Relaxed structures from a DFT study of these cases:
- MoCl5 adsorbed on a full inhibitor layer of bis(dimethylamino)dimethylsilane (bound by SiMe2(NMe2)2 + 2 H* → SiC4H13N* + C2H7N; 2.0 per nm²) on amorphous WO3 with 4.1 OH per nm² (a model of tungsten's native oxide)
- the reaction MoCl5 → MoCl4* + Cl* at a full inhibitor layer of bis(dimethylamino)dimethylsilane (bound by SiMe2(NMe2)2 + 2 H* → SiC4H13N* + C2H7N; 2.0 per nm²) on amorphous WO3 with 4.1 OH per nm² (a model of tungsten's native oxide)
- the reaction [C4H12NSi]H* + MoCl5 → [C4H12NSi]MoCl4* + HCl at a full inhibitor layer of bis(dimethylamino)dimethylsilane (bound by SiMe2(NMe2)2 + 2 H* → SiC4H13N* + C2H7N; 2.0 per nm²) on amorphous WO3 with 4.1 OH per nm² (a model of tungsten's native oxide)
- MoCl5 adsorbed on a full inhibitor layer of bis(dimethylamino)dimethylsilane (bound by SiMe2(NMe2)2 + 2 H* → SiC4H13N* + C2H7N; 2.0 per nm²), less one molecule per cell, on amorphous WO3 with 4.1 OH per nm² (a model of tungsten's native oxide)
- the reaction O-H* + MoCl5 → O-MoCl4* + HCl at a full inhibitor layer of bis(dimethylamino)dimethylsilane (bound by SiMe2(NMe2)2 + 2 H* → SiC4H13N* + C2H7N; 2.0 per nm²), less one molecule per cell, on amorphous WO3 with 4.1 OH per nm² (a model of tungsten's native oxide)
- the reaction MoCl5 → MoCl4* + Cl* at a full inhibitor layer of bis(dimethylamino)dimethylsilane (bound by SiMe2(NMe2)2 + 2 H* → SiC4H13N* + C2H7N; 2.0 per nm²), less one molecule per cell, on amorphous WO3 with 4.1 OH per nm² (a model of tungsten's native oxide)
- the reaction [C4H12NSi]H* + MoCl5 → [C4H12NSi]MoCl4* + HCl at a full inhibitor layer of bis(dimethylamino)dimethylsilane (bound by SiMe2(NMe2)2 + 2 H* → SiC4H13N* + C2H7N; 2.0 per nm²), less one molecule per cell, on amorphous WO3 with 4.1 OH per nm² (a model of tungsten's native oxide)

They can include metastable forms and reference structures, such as a clean host or a free molecule. Learned potentials proposed many of the starting structures, and made any amorphous part.

A slab (C8Cl5H28MoN2O75Si2W24, net moment 1 μB), relaxed in r2SCAN+rVV10 with the first 41 atoms held:
145
Lattice="13 0 0 -6.5 11.2583 0 0 0 30" pbc="T T F"
O 9.265 6.312 6
O 4.03 7.802 6.834
O 5.083 1.396 6.901
O 6.802 7.093 6.995
W 8.525 6.497 7.505
O 9.619 2.319 7.848
W 5.19 7.299 7.954
O -4.59 11.031 8.09
O 8.461 4.839 8.161
O -3.351 7.589 8.39
W 5.209 1.922 8.495
O -0.436 8.037 8.541
O 4.078 3.421 8.591
O 6.772 2.964 8.651
O 0 2.267 8.779
O 4.562 5.848 8.786
O 1.914 5.646 9.039
W 8.707 3.062 9.056
O 5.324 8.605 9.173
O 6.236 0.538 9.312
O -2.498 9.727 9.434
O 3.776 1.086 9.534
O 7.17 6.813 9.628
W -1.751 8.041 9.59
W 3.143 4.679 9.686
W -3.952 10.958 9.659
O -5.116 9.355 10.006
O -2.032 6.262 10.066
O 8.383 1.628 10.191
O 9.856 3.882 10.182
O 2.038 3.284 10.321
W 0.402 2.379 10.408
O 1.269 0.734 10.642
W 6.707 8.163 10.662
O -0.513 4.042 10.75
W 7.045 0.512 11.014
O 11.819 1.503 11.228
O 2.555 7.682 11.188
O 1.342 10.29 11.179
O 3.686 5.254 11.291
O -0.996 8.367 11.286
O 5.673 9.826 11.323
W -1.934 4.959 11.436
O 5.278 7.283 11.614
O -3.48 10.378 11.75
O 5.403 0.173 11.778
O 9.205 5.737 12.039
O 7.728 7.897 12.231
W 5.097 11.236 12.21
O -1.013 6.081 12.443
W 3.586 7.043 12.361
O 7.297 1.645 12.561
O 3.265 1.662 12.615
O 3.436 10.984 12.724
O 0.665 2.786 12.779
O 10.539 3.738 12.785
W 3.869 0.107 12.945
O -2.703 7.728 13.301
W -0.697 8.213 13.268
O 1.051 8.892 13.293
O 2.347 6.002 13.398
W 8.785 6.836 13.386
O 12.593 0.008 13.647
O 3.605 8.458 13.574
O -1.403 9.737 13.806
O 4.648 5.824 14.016
O 5.297 0.995 14.23
O 7.193 6.111 14.23
O 6.202 3.518 14.337
W 6.865 1.808 14.367
W 0.751 3.264 14.447
W 2.393 9.783 14.38
O -3.839 10.909 14.429
O 7.951 0.064 14.522
O 8.659 2.819 14.572
O 9.646 5.444 14.575
O 10.969 1.83 14.749
O 2.626 3.482 14.654
W 10.206 3.693 14.674
O -0.859 4.12 14.671
O -0.471 7.266 14.731
W 3.165 5.296 15.004
O -4.53 8.218 15.002
H 0.561 5.86 15.106
O 4.002 10.494 15.298
O 1.143 5.107 15.38
O 0.449 1.839 15.462
W 6.22 5.144 15.451
W 11.79 0.489 15.684
W -4.536 9.85 15.733
O 1.889 8.959 15.814
O 4.495 4.489 16.086
O 2.978 6.709 16.121
H 2.482 7.584 16.14
O 6.812 10.578 16.077
H -1.14 6.118 16.219
O 6.883 1.696 16.261
O 7.414 4.473 16.464
H 4.261 1.976 16.624
O 10.432 3.793 16.579
O 5.833 6.567 16.736
H -3.423 6.408 16.943
H -2.428 7.889 16.878
O -3.346 10.058 16.951
N -1.339 6.119 17.231
O 11.409 0.949 17.281
H 0.763 3.808 17.346
C -2.58 6.938 17.382
H -0.078 7.794 17.437
H -1.052 10.503 17.448
C 4.103 1.969 17.7
H 0.73 6.236 17.706
H 0.674 10.166 17.66
Si 6.817 1.271 17.816
Si -1.645 4.366 17.793
C -0.182 6.803 17.876
H 3.796 0.976 18.024
H 3.347 2.708 17.961
Cl 4.213 8.91 18.023
C -0.164 10.767 18.028
C 0.011 3.606 18.104
Cl 7.59 8.443 18.104
H -0.103 2.527 18.215
H 5.613 3.302 18.156
H 9.184 1.359 18.29
N 5.377 2.328 18.397
H -2.77 7.112 18.438
Mo 5.584 7.106 18.475
H 8.403 2.913 18.608
C 8.3 1.834 18.729
Cl 3.728 5.722 18.922
H -0.373 6.889 18.945
H 0.384 4.007 19.051
H -0.331 10.497 19.073
Cl 6.928 5.249 19.208
H 9.441 4.898 19.295
C -2.544 4.512 19.391
H 8.278 1.587 19.792
C 5.188 2.31 19.875
H 10.41 3.528 19.863
H 4.373 2.985 20.131
H -1.987 5.165 20.07
H 4.948 1.294 20.185
H 6.098 2.658 20.357
Cl 5.741 7.835 20.677

A slab (C8H28N2O75Si2W24), relaxed in r2SCAN+rVV10 with the first 41 atoms held:
139
Lattice="13 0 0 -6.5 11.2583 0 0 0 27.5" pbc="T T F"
O 9.265 6.312 6
O 4.03 7.802 6.834
O 5.083 1.396 6.901
O 6.802 7.093 6.995
W 8.525 6.497 7.505
O 9.619 2.319 7.848
W 5.19 7.299 7.954
O -4.59 11.031 8.09
O 8.461 4.839 8.161
O -3.351 7.589 8.39
W 5.209 1.922 8.495
O -0.436 8.037 8.541
O 4.078 3.421 8.591
O 6.772 2.964 8.651
O 0 2.267 8.779
O 4.562 5.848 8.786
O 1.914 5.646 9.039
W 8.707 3.062 9.056
O 5.324 8.605 9.173
O 6.236 0.538 9.312
O -2.498 9.727 9.434
O 3.776 1.086 9.534
O 7.17 6.813 9.628
W -1.751 8.041 9.59
W 3.143 4.679 9.686
W -3.952 10.958 9.659
O -5.116 9.355 10.006
O -2.032 6.262 10.066
O 8.383 1.628 10.191
O 9.856 3.882 10.182
O 2.038 3.284 10.321
W 0.402 2.379 10.407
O 1.269 0.734 10.642
W 6.707 8.163 10.662
O -0.513 4.042 10.75
W 7.045 0.512 11.014
O 11.819 1.503 11.228
O 2.555 7.682 11.188
O 1.342 10.29 11.179
O 3.686 5.254 11.291
O -0.996 8.367 11.286
O 5.713 9.832 11.337
W -1.934 4.959 11.425
O 5.265 7.301 11.626
O 5.398 0.136 11.772
O -3.502 10.376 11.784
O 9.212 5.703 12.005
O 7.731 7.88 12.206
W 5.13 11.237 12.226
O -1.026 6.092 12.441
W 3.575 7.049 12.373
O 7.21 1.722 12.5
O 3.274 1.664 12.607
O 3.476 10.966 12.689
O 10.588 3.728 12.789
W 3.895 0.115 12.942
O 0.65 2.789 12.87
W 8.738 6.777 13.349
W -0.753 8.157 13.278
O 1.008 8.815 13.284
O 2.336 5.966 13.417
O -2.745 7.699 13.352
O 3.567 8.415 13.613
O 12.598 0.006 13.699
O -1.431 9.699 13.814
O 4.63 5.781 14.02
O 7.245 5.941 14.111
O 5.284 0.974 14.243
W 6.821 1.883 14.33
O 7.945 0.07 14.376
O 6.165 3.508 14.413
W 2.277 9.748 14.39
O 8.638 2.847 14.49
W 0.736 3.244 14.54
O -3.771 10.975 14.517
W 10.183 3.687 14.65
O 9.682 5.439 14.573
O -0.496 7.217 14.743
O 10.931 1.81 14.776
O 2.632 3.435 14.762
O -0.867 4.098 14.776
O -4.727 8.217 14.91
W 3.169 5.249 14.989
H 0.592 5.866 15.165
O 3.942 10.456 15.321
O 0.433 1.805 15.539
O 1.162 5.109 15.458
W 6.193 5.414 15.594
W -4.671 9.845 15.609
W 11.701 0.442 15.691
O 1.724 9.081 15.853
O 4.53 4.526 16.147
H -1.198 6.04 16.131
O 6.683 10.44 16.096
H 3.974 1.211 16.225
O 7.003 1.64 16.226
O 3.006 6.655 16.209
O 5.791 6.945 16.304
H 3.878 7.084 16.374
H -2.354 7.907 16.476
O 10.288 3.768 16.579
O 7.308 4.719 16.717
H -3.493 6.565 16.755
H 4.993 3.132 17.124
N -1.447 6.138 17.129
C -2.607 7.076 17.126
O -3.765 9.755 17.063
C 3.724 1.564 17.224
H 2.864 2.231 17.156
H -1.112 10.456 17.163
O 11.365 0.873 17.313
H -0.073 7.732 17.256
H 0.457 3.745 17.549
Si 6.486 1.336 17.702
H 0.603 6.156 17.678
N 4.884 2.325 17.773
Si -1.907 4.459 17.792
C -0.272 6.793 17.772
H 3.498 0.72 17.871
H 0.467 10.245 17.913
C -0.46 10.824 17.959
H -2.775 7.441 18.136
C -0.327 3.646 18.3
H -0.517 2.581 18.452
H 7.74 3.133 18.738
H 8.607 1.601 18.799
H -0.503 6.975 18.822
C 7.628 2.067 18.947
H 9.02 5.163 18.912
H -0.944 10.631 18.92
H 3.635 3.483 19.009
C 4.556 2.908 19.095
H 0.037 4.08 19.234
C 9.994 4.797 19.24
H 5.364 3.563 19.412
H 4.417 2.107 19.822
H 9.842 3.874 19.802
H -2.561 5.528 19.92
H 7.328 1.918 19.986

A slab (C8Cl4H27MoN2O75Si2W24, net moment 1 μB), relaxed in r2SCAN+rVV10 with the first 41 atoms held:
143
Lattice="13 0 0 -6.5 11.2583 0 0 0 30" pbc="T T F"
O 9.265 6.312 6
O 4.03 7.802 6.834
O 5.083 1.396 6.901
O 6.802 7.093 6.995
W 8.525 6.497 7.505
O 9.619 2.319 7.848
W 5.19 7.299 7.954
O -4.59 11.031 8.09
O 8.461 4.839 8.161
O -3.351 7.589 8.39
W 5.209 1.922 8.495
O -0.436 8.037 8.541
O 4.078 3.421 8.591
O 6.772 2.964 8.651
O 0 2.267 8.779
O 4.562 5.848 8.786
O 1.914 5.646 9.039
W 8.707 3.062 9.056
O 5.324 8.605 9.173
O 6.236 0.538 9.312
O -2.498 9.727 9.434
O 3.776 1.086 9.534
O 7.17 6.813 9.628
W -1.751 8.041 9.59
W 3.143 4.679 9.686
W -3.952 10.958 9.659
O -5.116 9.355 10.006
O -2.032 6.262 10.066
O 8.383 1.628 10.191
O 9.856 3.882 10.182
O 2.038 3.284 10.321
W 0.402 2.379 10.408
O 1.269 0.734 10.642
W 6.707 8.163 10.662
O -0.513 4.042 10.75
W 7.045 0.512 11.014
O 11.819 1.503 11.228
O 2.555 7.682 11.188
O 1.342 10.29 11.179
O 3.686 5.254 11.291
O -0.996 8.367 11.286
O 5.665 9.817 11.344
W -1.938 4.957 11.443
O 5.291 7.27 11.634
O 5.388 0.204 11.777
O -3.494 10.423 11.786
O 9.227 5.758 11.98
O 7.763 7.955 12.187
W 5.081 11.238 12.218
O -1.021 6.09 12.448
W 3.584 7.017 12.352
O 7.359 1.549 12.591
O 3.295 1.696 12.72
O 3.422 11.009 12.719
O 10.535 3.762 12.811
O 0.669 2.819 12.882
W 3.895 0.124 12.975
W 8.731 6.811 13.333
W -0.745 8.188 13.268
O 1.024 8.896 13.306
O 2.361 6.038 13.425
O -2.733 7.72 13.367
O 3.623 8.454 13.569
O 12.553 0.027 13.676
O 7.108 5.986 13.842
O -1.416 9.729 13.804
O 6.181 3.375 14.174
O 4.627 6.007 14.153
O 5.37 0.91 14.277
W 6.997 1.596 14.429
W 2.404 9.637 14.418
O -3.759 10.922 14.526
O 7.979 0.033 14.646
O 8.593 2.833 14.568
W 0.715 3.224 14.568
O 9.562 5.45 14.559
W 10.146 3.717 14.708
O -0.477 7.249 14.724
O 10.846 1.805 14.838
O -0.952 4.033 14.808
O 2.527 3.446 14.944
O 8.222 8.161 14.923
W 6.086 4.947 15.039
H 0.447 5.892 15.011
W 3.051 5.371 15.127
O 1.021 5.13 15.301
O 3.959 10.432 15.324
O 0.36 1.762 15.551
W -4.684 9.802 15.617
W 11.703 0.471 15.723
O 1.849 8.871 15.815
O 4.535 4.542 16.05
O 6.675 10.421 16.073
O 6.856 1.803 16.323
H 4.175 1.993 16.349
O 7.19 5.015 16.34
H -1.118 5.953 16.252
O 2.835 6.569 16.299
O 10.205 3.85 16.608
H -2.105 7.964 16.587
H -3.361 6.705 16.742
H -0.998 10.423 16.78
O -3.788 9.705 17.069
N -1.383 6.103 17.232
C -2.463 7.132 17.187
O 11.329 0.843 17.34
H 3.61 0.696 17.446
C 3.875 1.75 17.366
H 0.131 7.57 17.392
O 5.265 7.018 17.528
H 0.583 10.061 17.485
H 3.032 2.377 17.65
H 0.243 3.422 17.631
C -0.347 10.617 17.637
Si 6.567 1.15 17.782
Si -1.997 4.47 17.894
H 0.652 5.947 17.862
C -0.168 6.659 17.908
H -2.675 7.471 18.197
N 5.005 2.025 18.304
H 5.194 3.043 18.299
C -0.502 3.536 18.42
H -0.825 10.219 18.535
H 8.849 1.272 18.552
H -0.799 2.536 18.739
H 8.892 5.238 18.928
H -0.41 6.877 18.947
C 7.89 1.589 18.975
Cl 3.006 4.87 18.983
Mo 4.663 6.601 19.016
H 7.918 2.669 19.126
H -0.019 4.044 19.258
C 9.859 4.87 19.276
Cl 2.858 8.065 19.319
Cl 6.133 4.788 19.582
C 4.608 1.701 19.705
H 4.369 0.641 19.767
H 7.776 1.095 19.941
H 9.68 3.971 19.87
H 3.737 2.301 19.962
H -2.706 5.612 19.951
H 5.424 1.955 20.377
Cl 5.821 7.826 20.591

A slab (C8Cl5H28MoN2O75Si2W24, net moment 1 μB), relaxed in r2SCAN+rVV10 with the first 41 atoms held:
145
Lattice="13 0 0 -6.5 11.2583 0 0 0 30" pbc="T T F"
O 9.265 6.312 6
O 4.03 7.802 6.834
O 5.083 1.396 6.901
O 6.802 7.093 6.995
W 8.525 6.497 7.505
O 9.619 2.319 7.848
W 5.19 7.299 7.954
O -4.59 11.031 8.09
O 8.461 4.839 8.161
O -3.351 7.589 8.39
W 5.209 1.922 8.495
O -0.436 8.037 8.541
O 4.078 3.421 8.591
O 6.772 2.964 8.651
O 0 2.267 8.779
O 4.562 5.848 8.786
O 1.914 5.646 9.039
W 8.707 3.062 9.056
O 5.324 8.605 9.173
O 6.236 0.538 9.312
O -2.498 9.727 9.434
O 3.776 1.086 9.534
O 7.17 6.813 9.628
W -1.751 8.041 9.59
W 3.143 4.679 9.686
W -3.952 10.958 9.659
O -5.116 9.355 10.006
O -2.032 6.262 10.066
O 8.383 1.628 10.191
O 9.856 3.882 10.182
O 2.038 3.284 10.321
W 0.402 2.379 10.408
O 1.269 0.734 10.642
W 6.707 8.163 10.662
O -0.513 4.042 10.75
W 7.045 0.512 11.014
O 11.819 1.503 11.228
O 2.555 7.682 11.188
O 1.342 10.29 11.179
O 3.686 5.254 11.291
O -0.996 8.367 11.286
O 5.683 9.824 11.32
W -1.932 4.949 11.426
O 5.278 7.288 11.618
O 5.38 0.147 11.757
O -3.494 10.356 11.764
O 9.188 5.698 11.968
O 7.727 7.912 12.223
W 5.091 11.232 12.195
O -1.024 6.083 12.441
W 3.582 7.049 12.371
O 7.221 1.668 12.54
O 3.229 1.618 12.666
O 3.435 10.986 12.689
O 0.685 2.817 12.798
O 10.548 3.735 12.782
W 3.9 0.079 12.939
W 8.743 6.766 13.309
O -2.741 7.698 13.31
W -0.749 8.159 13.271
O 1.012 8.841 13.286
O 2.335 6.026 13.432
O 3.604 8.467 13.564
O 12.569 0.033 13.653
O -1.441 9.691 13.816
O 4.622 5.84 14.04
O 7.261 5.934 14.075
O 5.267 0.931 14.246
O 7.964 0.048 14.444
W 6.779 1.88 14.369
O 6.095 3.48 14.39
W 2.321 9.758 14.36
O -3.879 10.803 14.45
O 8.609 2.887 14.538
W 0.759 3.249 14.478
O 9.694 5.47 14.561
O 2.629 3.499 14.742
W 10.169 3.717 14.668
O -0.877 4.054 14.708
O -0.493 7.221 14.737
O 10.879 1.819 14.81
O -4.619 8.224 14.967
W 3.13 5.334 15.054
H 0.522 5.846 15.11
O 3.98 10.457 15.304
O 0.441 1.788 15.442
O 1.102 5.1 15.41
W 11.74 0.466 15.627
W 6.153 5.488 15.564
W -4.575 9.788 15.737
O 1.809 9 15.83
O 6.801 10.448 15.954
H 2.38 7.599 16.116
O 4.464 4.688 16.188
H -1.124 6.057 16.172
O 2.892 6.741 16.203
O 6.935 1.613 16.251
O 6.007 7.042 16.255
H -2.387 7.833 16.479
O 10.341 3.833 16.583
O 7.193 4.641 16.683
H -3.457 6.447 16.814
H 4.414 2.17 17.059
N -1.384 6.141 17.165
C -2.593 7.012 17.161
Cl -2.902 10.456 17.153
O 11.533 0.829 17.282
H -0.087 7.793 17.335
H 0.537 3.679 17.474
O 7.948 8.7 17.546
H -0.2 10.357 17.563
H 0.652 6.233 17.741
Si 7.098 1.386 17.83
Si -1.806 4.454 17.821
C -0.248 6.836 17.831
H 6.23 3.539 17.868
H 9.51 1.22 18.076
C 4.503 2.426 18.113
H 8.943 2.884 18.221
H -2.767 7.388 18.167
H 3.905 3.312 18.318
C -0.224 3.613 18.251
H -0.42 2.555 18.443
N 5.928 2.72 18.435
C 0.046 10.98 18.423
C 8.729 1.856 18.5
H 4.167 1.596 18.733
H -0.498 6.996 18.88
Cl 4.976 9.006 18.879
H 0.882 10.51 18.948
H 9.153 5.1 19.081
Mo 7.24 8.673 19.108
H -0.813 10.988 19.095
H 0.182 4.057 19.165
C 10.177 4.806 19.321
H 8.769 1.744 19.586
Cl 6.703 6.46 19.606
Cl -5.651 10.887 19.783
C 6.083 3.069 19.871
H -2.381 5.62 19.902
H 7.087 3.445 20.046
H 10.148 3.929 19.97
H 5.364 3.843 20.133
H 5.903 2.18 20.476
Cl -3.925 8.343 20.522

A slab (C8Cl5H28MoN2O75Si2W24, net moment 1 μB), relaxed in r2SCAN+rVV10 with the first 41 atoms held:
145
Lattice="13 0 0 -6.5 11.2583 0 0 0 30" pbc="T T F"
O 9.265 6.312 6
O 4.03 7.802 6.834
O 5.083 1.396 6.901
O 6.802 7.093 6.995
W 8.525 6.497 7.505
O 9.619 2.319 7.848
W 5.19 7.299 7.954
O -4.59 11.031 8.09
O 8.461 4.839 8.161
O -3.351 7.589 8.39
W 5.209 1.922 8.495
O -0.436 8.037 8.541
O 4.078 3.421 8.591
O 6.772 2.964 8.651
O 0 2.267 8.779
O 4.562 5.848 8.786
O 1.914 5.646 9.039
W 8.707 3.062 9.056
O 5.324 8.605 9.173
O 6.236 0.538 9.312
O -2.498 9.727 9.434
O 3.776 1.086 9.534
O 7.17 6.813 9.628
W -1.751 8.041 9.59
W 3.143 4.679 9.686
W -3.952 10.958 9.659
O -5.116 9.355 10.006
O -2.032 6.262 10.066
O 8.383 1.628 10.191
O 9.856 3.882 10.182
O 2.038 3.284 10.321
W 0.402 2.379 10.408
O 1.269 0.734 10.642
W 6.707 8.163 10.662
O -0.513 4.042 10.75
W 7.045 0.512 11.014
O 11.819 1.503 11.228
O 2.555 7.682 11.188
O 1.342 10.29 11.179
O 3.686 5.254 11.291
O -0.996 8.367 11.286
O 5.687 9.843 11.328
W -1.934 4.957 11.419
O 5.284 7.295 11.626
O 5.382 0.152 11.759
O -3.506 10.375 11.793
O 9.221 5.713 11.98
O 7.766 7.91 12.186
W 5.113 11.241 12.224
W 3.585 7.046 12.371
O 7.209 1.687 12.525
O -1.024 6.08 12.45
O 3.244 1.649 12.656
O 3.454 10.977 12.708
O 10.557 3.717 12.759
O 0.667 2.827 12.86
W 3.899 0.107 12.955
O 1.028 8.83 13.25
W 8.724 6.769 13.327
W -0.762 8.127 13.276
O -2.725 7.658 13.398
O 2.323 6.046 13.46
O 3.626 8.472 13.551
O 6.106 11.243 13.685
O -1.417 9.688 13.778
O 4.603 5.832 14.021
O 7.188 5.947 13.977
O 5.287 0.953 14.239
W 2.292 9.74 14.3
O 7.933 0.032 14.427
W 6.806 1.9 14.362
O 6.129 3.502 14.442
O 8.629 2.783 14.477
W 0.739 3.256 14.542
W 10.171 3.661 14.624
O 9.607 5.388 14.569
O -3.733 10.913 14.566
O 10.937 1.77 14.697
O -0.414 7.255 14.748
O 2.624 3.504 14.783
O -0.909 4.057 14.758
O 8.255 8.178 14.874
W 3.116 5.338 15.063
H 0.473 5.836 15.25
O 3.951 10.476 15.33
O 0.445 1.792 15.508
O 1.093 5.09 15.464
W 6.146 5.563 15.528
W 11.719 0.443 15.636
W -4.696 9.792 15.603
O 1.837 8.981 15.788
H -0.583 10.225 15.762
H 2.363 7.591 16.109
O 6.665 10.419 16.055
O 4.504 4.732 16.191
H -1.844 6.306 16.21
O 2.889 6.74 16.216
O 5.968 7.132 16.184
O 6.93 1.602 16.276
H 4.385 1.863 16.431
O 10.225 3.61 16.54
O 7.383 4.878 16.567
H -2.842 7.694 16.676
C -0.776 10.29 16.834
C -2.314 6.82 17.043
H -1.851 10.219 16.964
H 8.934 5.68 17.092
O -3.873 9.615 17.101
O 11.456 0.919 17.294
H -0.305 9.426 17.306
Si 6.524 0.567 17.449
H 3.47 0.755 17.491
C 4.035 1.685 17.45
H 6.268 3.275 17.571
H -0.132 4.943 17.564
H 3.382 2.516 17.721
N -3.274 5.912 17.733
H -1.552 7.13 17.758
H 2.22 11.029 17.836
Si 10.522 4.244 17.984
H 12.517 0.822 18.354
N 5.188 1.633 18.41
C -0.696 4.489 18.38
C 7.978 0.201 18.519
C 5.786 3.001 18.505
H -0.262 3.505 18.585
H -4.275 7.543 18.612
H 4.996 3.723 18.709
C 9.114 6.571 18.913
H 8.43 1.065 18.996
H 8.561 3.309 19.114
Cl 0.511 0.776 19.29
H 6.516 3.027 19.31
H -0.564 5.097 19.28
H 8.303 5.951 19.287
H 1.256 10.706 19.276
C 9.618 3.411 19.355
H 10.049 2.416 19.487
Cl -2.256 10.18 19.635
H -3.13 6.704 19.688
Cl 3.179 2.752 20.29
H 9.721 3.949 20.299
Mo 4.507 0.971 20.391
Cl 6.531 1.264 21.257
Cl 3.607 0.474 22.454

A slab (C8Cl4H27MoN2O75Si2W24, net moment 1 μB), relaxed in r2SCAN+rVV10 with the first 41 atoms held:
143
Lattice="13 0 0 -6.5 11.2583 0 0 0 30" pbc="T T F"
O 9.265 6.312 6
O 4.03 7.802 6.834
O 5.083 1.396 6.901
O 6.802 7.093 6.995
W 8.525 6.497 7.505
O 9.619 2.319 7.848
W 5.19 7.299 7.954
O -4.59 11.031 8.09
O 8.461 4.839 8.161
O -3.351 7.589 8.39
W 5.209 1.922 8.495
O -0.436 8.037 8.541
O 4.078 3.421 8.591
O 6.772 2.964 8.651
O 0 2.267 8.779
O 4.562 5.848 8.786
O 1.914 5.646 9.039
W 8.707 3.062 9.056
O 5.324 8.605 9.173
O 6.236 0.538 9.312
O -2.498 9.727 9.434
O 3.776 1.086 9.534
O 7.17 6.813 9.628
W -1.751 8.041 9.59
W 3.143 4.679 9.686
W -3.952 10.958 9.659
O -5.116 9.355 10.006
O -2.032 6.262 10.066
O 8.383 1.628 10.191
O 9.856 3.882 10.182
O 2.038 3.284 10.321
W 0.402 2.379 10.408
O 1.269 0.734 10.642
W 6.707 8.163 10.662
O -0.513 4.042 10.75
W 7.045 0.512 11.014
O 11.819 1.503 11.228
O 2.555 7.682 11.188
O 1.342 10.29 11.179
O 3.686 5.254 11.291
O -0.996 8.367 11.286
O 5.683 9.84 11.327
W -1.93 4.962 11.417
O 5.283 7.291 11.623
O 5.377 0.161 11.754
O -3.511 10.373 11.791
O 9.223 5.718 11.979
O 7.765 7.905 12.188
W 5.118 11.239 12.232
W 3.587 7.044 12.369
O 7.21 1.682 12.529
O -1.019 6.081 12.452
O 3.234 1.652 12.646
O 10.553 3.714 12.748
O 3.457 10.972 12.73
W 3.891 0.112 12.947
O 0.661 2.83 12.871
W 8.733 6.769 13.332
W -0.742 8.14 13.276
O 1.037 8.839 13.258
O -2.722 7.658 13.41
O 2.322 6.044 13.462
O 3.629 8.466 13.549
O 6.126 11.237 13.67
O -1.418 9.697 13.759
O 4.603 5.834 14.024
O 7.188 5.959 13.994
O 5.278 0.962 14.233
W 2.322 9.754 14.31
O 7.919 0.022 14.447
W 6.809 1.895 14.362
O 8.628 2.759 14.473
O 6.138 3.496 14.454
W 0.728 3.263 14.552
W 10.171 3.642 14.606
O 9.598 5.374 14.561
O -3.73 10.922 14.568
O 10.956 1.779 14.67
O 2.614 3.504 14.793
O -0.915 4.073 14.761
O -0.417 7.269 14.755
O 8.254 8.194 14.887
W 3.112 5.339 15.062
H 0.468 5.841 15.26
O 3.955 10.484 15.327
O 0.437 1.807 15.535
O 1.088 5.095 15.474
W 6.144 5.572 15.536
W -4.697 9.806 15.613
W 11.714 0.468 15.677
O 1.873 8.964 15.788
H -1.208 10.47 15.757
H 2.388 7.596 16.106
O 6.671 10.444 16.081
O 4.502 4.726 16.185
H -1.851 6.277 16.201
O 2.892 6.729 16.229
O 5.963 7.135 16.205
O 6.92 1.583 16.291
H 4.373 1.692 16.331
O 10.204 3.598 16.522
O 7.36 4.869 16.588
H -0.041 9.497 16.64
H -2.83 7.676 16.665
C -0.815 10.262 16.75
C -2.315 6.795 17.033
H 8.917 5.674 17.07
O -3.867 9.639 17.114
O 11.358 0.966 17.277
C 3.977 1.529 17.336
H -1.626 9.855 17.343
Si 6.498 0.504 17.41
H 3.454 0.575 17.374
H 3.287 2.35 17.541
H 5.922 3.279 17.452
H -0.172 4.89 17.615
N -3.292 5.899 17.717
H -1.551 7.093 17.751
H 2.177 10.985 17.901
Si 10.466 4.215 17.973
N 5.075 1.551 18.351
C 5.6 2.947 18.433
C -0.75 4.408 18.404
H -0.353 3.396 18.536
C 7.895 0.136 18.552
H -4.268 7.548 18.589
H 4.805 3.609 18.78
C 9.092 6.564 18.891
H 8.456 3.306 19.002
H 8.312 0.999 19.062
H 6.44 2.99 19.12
H 8.258 5.961 19.243
C 9.501 3.385 19.303
H -0.599 4.952 19.34
H 1.142 10.627 19.285
H 9.908 2.379 19.427
H -3.164 6.671 19.681
Cl -2.093 9.994 19.794
Cl 2.77 2.318 20.009
Mo 4.452 0.87 20.313
H 9.564 3.902 20.262
Cl 6.417 1.446 21.189
Cl 3.591 0.538 22.439
